Relaxed structures from a DFT study of these cases:
- PCl3 adsorbed on amorphous HfO2 with 6.7 OH per nm²
- the reaction PCl3 → PCl2* + Cl* on amorphous HfO2 with 6.7 OH per nm²
- the reaction O-H* + PCl3 → O-PCl2* + HCl on amorphous HfO2 with 6.7 OH per nm²

They can include metastable forms and reference structures, such as a clean host or a free molecule. Learned potentials proposed many of the starting structures, and made any amorphous part.

A slab (Cl3H14Hf28O63P), relaxed in r2SCAN+rVV10 with the first 49 atoms held:
109
Lattice="11.0452 0 0 -0.3012 10.8186 0 0 0 30" pbc="T T F"
H 3.936 6.808 6
O 4.146 7.474 6.655
H 0.503 1.544 7.021
H 2.618 3.776 7.006
O 1.034 0.885 7.479
O 1.971 3.436 7.627
H 6.892 8.544 7.691
O 1.544 9.102 7.87
O 9.528 8.735 8.066
Hf 3.057 7.979 8.209
H 4.377 10.627 8.22
O 2.018 6.307 8.3
O 4.565 9.685 8.312
O 6.901 8.256 8.61
Hf -0.088 9.996 8.558
O 10.165 4.413 8.75
Hf 2.333 1.742 8.914
O 4.261 1.958 8.916
Hf 1.026 4.792 8.981
H 6.879 6.044 8.958
O 9.872 0.572 9.287
O 6.962 5.309 9.578
O 7.57 2.533 9.751
Hf 8.725 8.243 9.782
O 1.72 0.124 9.932
Hf 5.617 9.168 10.042
O 1.548 3.061 10.13
Hf 8.717 4.309 10.109
O 3.958 7.954 10.117
Hf 5.618 2.347 10.356
O 9.403 6.454 10.39
O 10.53 9.066 10.431
O 5.564 0.263 10.567
Hf 8.797 1.012 10.78
O 7.66 9.826 10.836
O 0.983 5.385 10.872
O 5.046 4.194 10.951
O 6.887 7.56 10.973
O 9.74 2.813 11.216
Hf 6.206 5.764 11.69
O 1.466 8.172 11.661
Hf 0.732 10.249 11.7
Hf -0.152 6.857 11.828
Hf 0.517 3.438 11.92
O 7.726 4.499 11.956
O 4.279 2.08 12.061
O 6.846 1.814 12.203
Hf 3.387 7.977 12.179
O 5.192 9.052 12.168
O 9.961 0.173 12.261
O 0.991 1.488 12.345
O 4.181 6.121 12.342
O 2.787 10.183 12.546
Hf 5.162 0.299 12.632
O 10.289 5.044 12.6
Hf 7.387 8.701 12.747
Hf 4.043 3.97 12.81
O 9.41 8.102 12.794
O 2.08 3.963 13.144
O 6.756 6.893 13.477
O 6.702 10.467 13.49
Hf 7.491 3.141 13.59
O 5.809 4.299 13.601
O 0.445 9.911 13.729
O 0.385 6.874 13.924
Hf 10.782 1.066 13.988
O -0.062 3.161 14.206
O 3.006 8.12 14.243
O 8.861 1.745 14.277
O 4.449 0.096 14.524
Hf 10.234 5.153 14.585
O 8.289 4.696 14.824
Hf 10.15 8.609 14.753
O 7.946 8.775 14.844
Hf 2.246 10.086 14.755
H 5.809 4.891 14.91
O 3.889 2.831 14.976
O 1.553 1.238 15.073
O 6.544 1.89 15.051
Hf 1.875 3.329 15.107
O 3.224 5.251 15.058
Hf 7.899 0.152 15.155
Hf 7.424 6.723 15.393
Hf 1.914 6.822 15.373
O 9.621 10.531 15.393
O 9.47 6.844 15.628
O 0.773 5.034 15.819
O 5.888 5.336 15.839
O 0.988 8.639 15.862
Hf 4.872 1.402 15.994
O 6.17 10.749 16.671
O 3.082 10.769 16.693
Hf 4.198 4.809 16.825
O 6.595 7.712 16.926
H 6.036 9.824 16.951
O 2.531 3.468 17.159
O 2.917 6.528 17.191
H 2.752 0.075 17.407
O 5.149 2.945 17.474
P 9.506 3.747 17.522
H 6.037 7.223 17.55
H 1.847 3.824 17.74
H 6.054 3.046 17.788
Cl 8.475 1.981 17.882
H 3.067 6.999 18.014
Cl 8.163 5.112 18.266
O 4.881 5.677 18.518
Cl 10.845 3.683 19.096
H 5.457 5.205 19.123
